Relaxed structures: I4/mmm Sr2TiO4(001) on Pm-3m BaSnO3(100)

5 cells of Sr2TiO4(001) on 4 of BaSnO3(100), with [120] along [010]; the film is strained by −5.0% and −5.0% in the plane and +3.7% along its normal. The learned potential PET-MAD placed the film on the substrate, for up to three pairs of terminations. DFT then relaxed up to 6 Å on each side of the interface, with the rest of the substrate held and the rest of the film rigid, and the same atoms of each slab alone.

The interface (20 Ba, 120 O, 20 Sn, 30 Sr and 15 Ti atoms), relaxed in r2SCAN+rVV10:
205
Lattice="8.2465 0 0 0 8.2465 0 0 0 51.84" pbc="T T F"
O 2.059 2.06 6.665
O 6.182 2.06 6.665
O 2.059 6.183 6.665
O 6.182 6.183 6.665
Ba 0.001 4.122 6.789
Ba 4.125 4.122 6.789
Ba 0.001 8.245 6.789
Ba 4.125 8.245 6.789
O 0 2.06 8.725
Sn 2.061 2.059 8.704
O 4.123 2.06 8.725
Sn 6.184 2.059 8.704
O 2.062 4.122 8.725
O 6.185 4.122 8.725
O 0 6.183 8.725
Sn 2.061 6.183 8.704
O 4.123 6.183 8.725
Sn 6.184 6.183 8.704
O 2.062 8.245 8.725
O 6.185 8.245 8.725
O 2.061 2.062 10.774
O 6.184 2.062 10.774
Ba 4.121 4.12 10.803
Ba 8.244 4.12 10.803
O 2.061 6.185 10.774
O 6.184 6.185 10.774
Ba 4.121 8.244 10.803
Ba 8.244 8.244 10.803
O 2.062 0 12.838
O 6.185 0 12.838
O 0 2.062 12.838
Sn 2.062 2.062 12.838
O 4.123 2.062 12.838
Sn 6.185 2.062 12.838
O 2.062 4.123 12.838
O 6.185 4.123 12.838
O 0 6.185 12.838
Sn 2.062 6.185 12.838
O 4.123 6.185 12.838
Sn 6.185 6.185 12.838
Ba 0 0 14.899
Ba 4.123 0 14.899
O 2.062 2.062 14.899
O 6.185 2.062 14.899
Ba 0 4.123 14.899
Ba 4.123 4.123 14.899
O 2.062 6.185 14.899
O 6.185 6.185 14.899
O 2.062 0 16.961
O 6.185 0 16.961
O 0 2.062 16.961
Sn 2.062 2.062 16.961
O 4.123 2.062 16.961
Sn 6.185 2.062 16.961
O 2.062 4.123 16.961
O 6.185 4.123 16.961
O 0 6.185 16.961
Sn 2.062 6.185 16.961
O 4.123 6.185 16.961
Sn 6.185 6.185 16.961
Ba 0 0 19.022
Ba 4.123 0 19.022
O 2.062 2.062 19.022
O 6.185 2.062 19.022
Ba 0 4.123 19.022
Ba 4.123 4.123 19.022
O 2.062 6.185 19.022
O 6.185 6.185 19.022
O 2.054 0.019 21.04
O 4.113 6.178 21.036
Sn 6.187 2.044 21.092
O 0.008 2.054 21.117
Sn 2.075 2.062 21.093
O 4.133 2.059 21.083
O 2.063 4.128 21.125
O 6.18 4.102 21.084
Sn 2.059 6.203 21.059
Sn 6.168 6.174 21.06
O 8.235 6.184 21.09
O 6.184 8.236 21.089
Ba 8.232 4.086 23.131
O 6.058 6.146 23.092
O 2.096 6.369 23.082
Ba 4.132 0.041 23.216
Ba 8.242 0.041 23.178
O 2.178 2.019 23.178
O 6.17 1.974 23.185
Ba 4.123 4.065 23.177
O 0.083 2.139 25.033
O 1.982 4.269 24.991
Sn 6.092 6.051 25.076
O 8.159 6.089 25.122
Sn 1.952 6.273 25.057
O 6.287 4.064 25.199
Sn 6.288 1.934 25.268
O 4.209 2.065 25.288
Sn 2.134 2.203 25.251
O 6.169 8.055 25.298
O 1.945 0.011 25.418
O 4.033 6.08 25.401
O 2.122 2.705 27.21
Sr 8.056 3.921 27.248
O 6.687 1.783 27.251
O 5.686 5.047 27.943
Sr 3.234 5.61 27.915
O 0.752 6.297 27.938
Sr 6.327 7.586 27.916
Sr 1.435 0.545 27.953
Sr 4.474 2.3 27.965
O 3.873 8.031 28.106
O 0.548 2.422 29.602
O 3.793 3.956 29.71
O 8.003 8.179 29.703
Ti 5.585 4.827 29.766
Ti 0.586 6.417 29.771
O 5.585 0.708 29.97
O 3.003 1.517 29.989
O 6.31 3.147 30.033
Ti 3.89 8.087 29.978
O 1.412 4.813 30.118
O 7.155 5.713 30.129
O 4.643 6.399 30.122
O 2.188 7.303 30.111
Ti 7.241 1.565 30.213
Ti 2.165 3.14 30.229
Sr 4.716 2.361 31.948
Sr 1.466 0.528 32.01
O 7.32 1.522 32.045
Sr 7.923 4.164 31.98
Sr 3.07 5.679 31.952
Sr 6.319 7.204 31.957
O 2.192 3.109 32.073
O 3.917 8.165 32.125
O 5.471 4.748 32.175
O 0.537 6.508 32.197
O 1.401 0.681 34.506
O 4.7 2.331 34.506
O 7.998 3.98 34.506
O 3.05 5.629 34.506
O 6.349 7.279 34.506
Sr 7.175 1.507 34.623
Sr 2.227 3.157 34.623
Sr 5.526 4.806 34.623
Sr 0.578 6.455 34.623
Sr 3.877 8.104 34.623
Ti 1.403 0.682 36.562
O 5.522 0.68 36.563
O 3.05 1.506 36.564
O 0.575 2.33 36.563
Ti 4.702 2.331 36.562
O 6.349 3.156 36.564
O 3.873 3.979 36.563
Ti 8 3.981 36.562
O 1.401 4.805 36.564
Ti 3.052 5.63 36.562
O 7.172 5.628 36.563
O 4.7 6.454 36.564
O 2.224 7.278 36.563
Ti 6.351 7.279 36.562
O 7.998 8.104 36.564
Sr 7.175 1.507 38.502
Sr 2.227 3.157 38.502
Sr 5.525 4.806 38.502
Sr 0.578 6.455 38.502
Sr 3.876 8.105 38.502
O 1.401 0.683 38.621
O 4.7 2.332 38.621
O 7.998 3.981 38.621
O 3.051 5.631 38.621
O 6.349 7.28 38.621
O 7.171 1.506 41.024
O 2.223 3.155 41.024
O 5.521 4.804 41.024
O 0.574 6.454 41.024
O 3.872 8.103 41.024
Sr 1.402 0.683 41.139
Sr 4.701 2.333 41.139
Sr 7.999 3.982 41.139
Sr 3.051 5.631 41.139
Sr 6.35 7.281 41.139
O 5.522 0.679 43.08
O 3.043 1.503 43.079
Ti 7.174 1.507 43.091
O 0.574 2.329 43.08
Ti 2.226 3.156 43.091
O 6.342 3.152 43.079
O 3.872 3.978 43.08
O 1.394 4.801 43.079
Ti 5.524 4.805 43.091
O 7.171 5.627 43.08
Ti 0.576 6.455 43.091
O 4.692 6.451 43.079
O 2.223 7.277 43.08
Ti 3.875 8.104 43.091
O 7.991 8.1 43.079
Sr 1.402 0.684 44.987
Sr 4.701 2.334 44.987
Sr 8 3.983 44.987
Sr 3.052 5.632 44.987
Sr 6.35 7.282 44.987
O 7.17 1.505 45.103
O 2.223 3.154 45.103
O 5.521 4.804 45.103
O 0.573 6.453 45.103
O 3.872 8.102 45.103

The strained slab of I4/mmm Sr2TiO4(001) alone (60 O, 30 Sr and 15 Ti atoms), relaxed in r2SCAN+rVV10:
105
Lattice="8.2465 0 0 0 8.2465 0 0 0 30.24" pbc="T T F"
O 7.146 1.45 6.579
O 2.198 3.099 6.579
O 5.496 4.748 6.579
O 0.548 6.398 6.579
O 3.847 8.047 6.579
Sr 1.375 0.628 6.695
Sr 4.673 2.277 6.695
Sr 7.972 3.926 6.695
Sr 3.024 5.576 6.695
Sr 6.323 7.225 6.695
O 5.497 0.624 8.604
O 3.02 1.449 8.604
Ti 7.147 1.451 8.594
O 0.549 2.273 8.604
Ti 2.199 3.1 8.594
O 6.319 3.098 8.604
O 3.847 3.922 8.604
O 1.371 4.747 8.604
Ti 5.497 4.749 8.594
O 7.146 5.572 8.604
Ti 0.55 6.399 8.594
O 4.67 6.397 8.604
O 2.198 7.221 8.604
Ti 3.848 8.048 8.594
O 7.968 8.046 8.604
Sr 1.375 0.627 10.541
Sr 4.673 2.276 10.541
Sr 7.972 3.925 10.541
Sr 3.024 5.575 10.541
Sr 6.322 7.224 10.541
O 7.145 1.45 10.659
O 2.197 3.1 10.659
O 5.496 4.749 10.659
O 0.548 6.398 10.659
O 3.847 8.048 10.659
O 1.374 0.626 13.063
O 4.673 2.275 13.063
O 7.971 3.925 13.063
O 3.023 5.574 13.063
O 6.322 7.223 13.063
Sr 7.148 1.452 13.18
Sr 2.2 3.101 13.18
Sr 5.499 4.75 13.18
Sr 0.551 6.4 13.18
Sr 3.849 8.049 13.18
Ti 1.376 0.626 15.119
O 5.495 0.625 15.121
O 3.023 1.451 15.121
O 0.547 2.274 15.121
Ti 4.674 2.276 15.119
O 6.322 3.1 15.121
O 3.846 3.924 15.121
Ti 7.973 3.925 15.119
O 1.374 4.749 15.121
Ti 3.025 5.574 15.119
O 7.145 5.573 15.121
O 4.673 6.399 15.121
O 2.197 7.222 15.121
Ti 6.324 7.223 15.119
O 7.971 8.048 15.121
Sr 7.148 1.452 17.059
Sr 2.2 3.101 17.059
Sr 5.498 4.75 17.059
Sr 0.55 6.4 17.059
Sr 3.849 8.049 17.059
O 1.374 0.627 17.179
O 4.673 2.276 17.179
O 7.971 3.926 17.179
O 3.023 5.575 17.179
O 6.322 7.224 17.179
O 7.144 1.45 19.581
O 2.196 3.099 19.581
O 5.494 4.749 19.581
O 0.547 6.398 19.581
O 3.845 8.047 19.581
Sr 1.375 0.628 19.696
Sr 4.674 2.277 19.696
Sr 7.972 3.926 19.696
Sr 3.024 5.576 19.696
Sr 6.323 7.225 19.696
O 5.495 0.624 21.637
O 3.016 1.447 21.636
Ti 7.146 1.451 21.648
O 0.547 2.273 21.637
Ti 2.199 3.1 21.648
O 6.315 3.096 21.636
O 3.845 3.922 21.637
O 1.367 4.746 21.636
Ti 5.497 4.75 21.648
O 7.144 5.572 21.637
Ti 0.549 6.399 21.648
O 4.665 6.395 21.636
O 2.196 7.221 21.637
Ti 3.848 8.048 21.648
O 7.964 8.044 21.636
Sr 1.375 0.629 23.544
Sr 4.674 2.278 23.544
Sr 7.973 3.927 23.544
Sr 3.025 5.577 23.544
Sr 6.323 7.226 23.544
O 7.143 1.449 23.661
O 2.196 3.099 23.661
O 5.494 4.748 23.661
O 0.546 6.397 23.661
O 3.845 8.047 23.661

The interface (20 Ba, 120 O, 20 Sn, 30 Sr and 15 Ti atoms), relaxed in r2SCAN+rVV10:
205
Lattice="8.2465 0 0 0 8.2465 0 0 0 51.84" pbc="T T F"
Sn 2.06 2.06 6.784
O 4.122 2.059 6.765
Sn 6.183 2.06 6.784
O 8.245 2.059 6.765
O 2.064 4.122 6.765
O 6.187 4.122 6.765
Sn 2.06 6.184 6.784
O 4.122 6.182 6.765
Sn 6.183 6.184 6.784
O 8.245 6.182 6.765
O 2.064 8.245 6.765
O 6.187 8.245 6.765
O 2.062 2.061 8.81
O 6.185 2.061 8.81
Ba 4.122 4.12 8.756
Ba 8.245 4.12 8.756
O 2.062 6.184 8.81
O 6.185 6.184 8.81
Ba 4.122 8.243 8.756
Ba 8.245 8.243 8.756
O 0.001 2.061 10.866
Sn 2.062 2.06 10.872
O 4.124 2.061 10.866
Sn 6.186 2.06 10.872
O 2.064 4.122 10.867
O 6.187 4.122 10.867
O 0.001 6.184 10.866
Sn 2.062 6.183 10.872
O 4.124 6.184 10.866
Sn 6.186 6.183 10.872
O 2.064 8.245 10.867
O 6.187 8.245 10.867
Ba 0 0 12.926
Ba 4.123 0 12.926
O 2.062 2.062 12.926
O 6.185 2.062 12.926
Ba 0 4.123 12.926
Ba 4.123 4.123 12.926
O 2.062 6.185 12.926
O 6.185 6.185 12.926
O 2.062 0 14.988
O 6.185 0 14.988
O 0 2.062 14.988
Sn 2.062 2.062 14.988
O 4.123 2.062 14.988
Sn 6.185 2.062 14.988
O 2.062 4.123 14.988
O 6.185 4.123 14.988
O 0 6.185 14.988
Sn 2.062 6.185 14.988
O 4.123 6.185 14.988
Sn 6.185 6.185 14.988
Ba 0 0 17.05
Ba 4.123 0 17.05
O 2.062 2.062 17.05
O 6.185 2.062 17.05
Ba 0 4.123 17.05
Ba 4.123 4.123 17.05
O 2.062 6.185 17.05
O 6.185 6.185 17.05
O 2.062 0 19.111
O 6.185 0 19.111
O 0 2.062 19.111
Sn 2.062 2.062 19.111
O 4.123 2.062 19.111
Sn 6.185 2.062 19.111
O 2.062 4.123 19.111
O 6.185 4.123 19.111
O 0 6.185 19.111
Sn 2.062 6.185 19.111
O 4.123 6.185 19.111
Sn 6.185 6.185 19.111
Ba 4.124 0 21.143
Ba 8.246 0.001 21.148
Ba 0 4.124 21.142
Ba 4.124 4.123 21.147
O 2.035 2.064 21.17
O 6.186 2.087 21.17
O 2.061 6.158 21.169
O 6.211 6.185 21.169
O 6.221 0.025 23.166
Sn 2.048 2.035 23.248
O 4.099 2.098 23.167
Sn 6.158 2.075 23.248
O 6.207 4.146 23.243
O 4.146 6.147 23.165
O 0.024 6.161 23.247
Sn 2.088 6.171 23.246
Sn 6.199 6.211 23.247
O 2.026 8.225 23.167
O 8.225 2.082 23.25
O 2.039 4.099 23.254
Ba 4.135 0.011 25.112
Ba 8.231 4.1 25.068
Ba 4.105 4.131 25.151
Ba 0.025 8.219 25.153
O 2.015 1.938 25.298
O 6.057 2.124 25.295
O 2.187 6.15 25.294
O 6.236 6.314 25.289
O 4.149 0.075 27.665
Sr 1.817 1.064 27.994
O 7.586 1.693 28.04
Sr 5.126 2.406 28.006
O 2.568 3.52 28.028
O 5.738 4.893 28.048
Sr 3.174 5.995 28.013
O 0.711 6.765 28.035
Sr 6.477 7.362 28.027
Sr 0.029 4.226 28.331
O 5.814 0.836 29.908
O 3.407 1.754 29.905
O 4.896 6.673 29.92
O 2.486 7.593 29.914
Ti 7.468 1.698 29.986
Ti 2.547 3.404 29.987
Ti 5.754 5.016 29.99
O 1.684 5.069 30.04
Ti 0.834 6.736 29.995
O 0.883 2.561 30.054
O 6.621 3.359 30.066
O 7.419 5.869 30.052
Ti 4.149 0.09 30.22
O 0.024 0.092 30.254
O 4.148 4.214 30.257
Sr 1.617 0.957 32.014
Sr 5.017 2.621 32.016
Sr 0.026 4.212 31.997
Sr 3.288 5.805 32.014
Sr 6.679 7.473 32.015
O 4.149 0.094 32.084
O 7.406 1.752 32.147
O 2.486 3.345 32.14
O 5.814 5.082 32.148
O 0.897 6.672 32.138
O 1.675 0.914 34.524
O 4.974 2.564 34.524
O 0.026 4.213 34.524
O 3.325 5.862 34.524
O 6.623 7.512 34.524
Sr 4.151 0.091 34.641
Sr 7.449 1.74 34.641
Sr 2.502 3.389 34.641
Sr 5.8 5.039 34.641
Sr 0.852 6.688 34.641
O 0.026 0.09 36.582
Ti 1.677 0.915 36.58
O 5.797 0.913 36.581
O 3.325 1.739 36.582
O 0.849 2.563 36.581
Ti 4.976 2.564 36.58
O 6.623 3.389 36.582
Ti 0.028 4.213 36.58
O 4.147 4.212 36.581
O 1.675 5.038 36.582
Ti 3.326 5.863 36.58
O 7.446 5.861 36.581
O 4.974 6.687 36.582
O 2.498 7.511 36.581
Ti 6.625 7.512 36.58
Sr 4.15 0.091 38.52
Sr 7.449 1.74 38.52
Sr 2.501 3.39 38.52
Sr 5.8 5.039 38.52
Sr 0.852 6.688 38.52
O 1.675 0.915 38.64
O 4.974 2.565 38.64
O 0.026 4.214 38.64
O 3.325 5.864 38.64
O 6.623 7.513 38.64
O 4.146 0.089 41.042
O 7.445 1.739 41.042
O 2.497 3.388 41.042
O 5.796 5.037 41.042
O 0.848 6.687 41.042
Sr 1.676 0.916 41.157
Sr 4.975 2.566 41.157
Sr 0.027 4.215 41.157
Sr 3.326 5.864 41.157
Sr 6.624 7.513 41.157
O 0.019 0.086 43.097
Ti 4.149 0.09 43.109
O 5.796 0.912 43.098
O 3.317 1.736 43.097
Ti 7.448 1.74 43.109
O 0.848 2.562 43.098
Ti 2.5 3.389 43.109
O 6.616 3.385 43.097
O 4.147 4.211 43.098
O 1.668 5.034 43.097
Ti 5.798 5.038 43.109
O 7.445 5.86 43.098
Ti 0.851 6.688 43.109
O 4.967 6.684 43.097
O 2.497 7.51 43.098
Sr 1.677 0.917 45.005
Sr 4.975 2.567 45.005
Sr 0.027 4.216 45.005
Sr 3.326 5.865 45.005
Sr 6.625 7.514 45.005
O 4.146 0.088 45.122
O 7.445 1.738 45.122
O 2.497 3.387 45.122
O 5.795 5.037 45.122
O 0.848 6.686 45.122
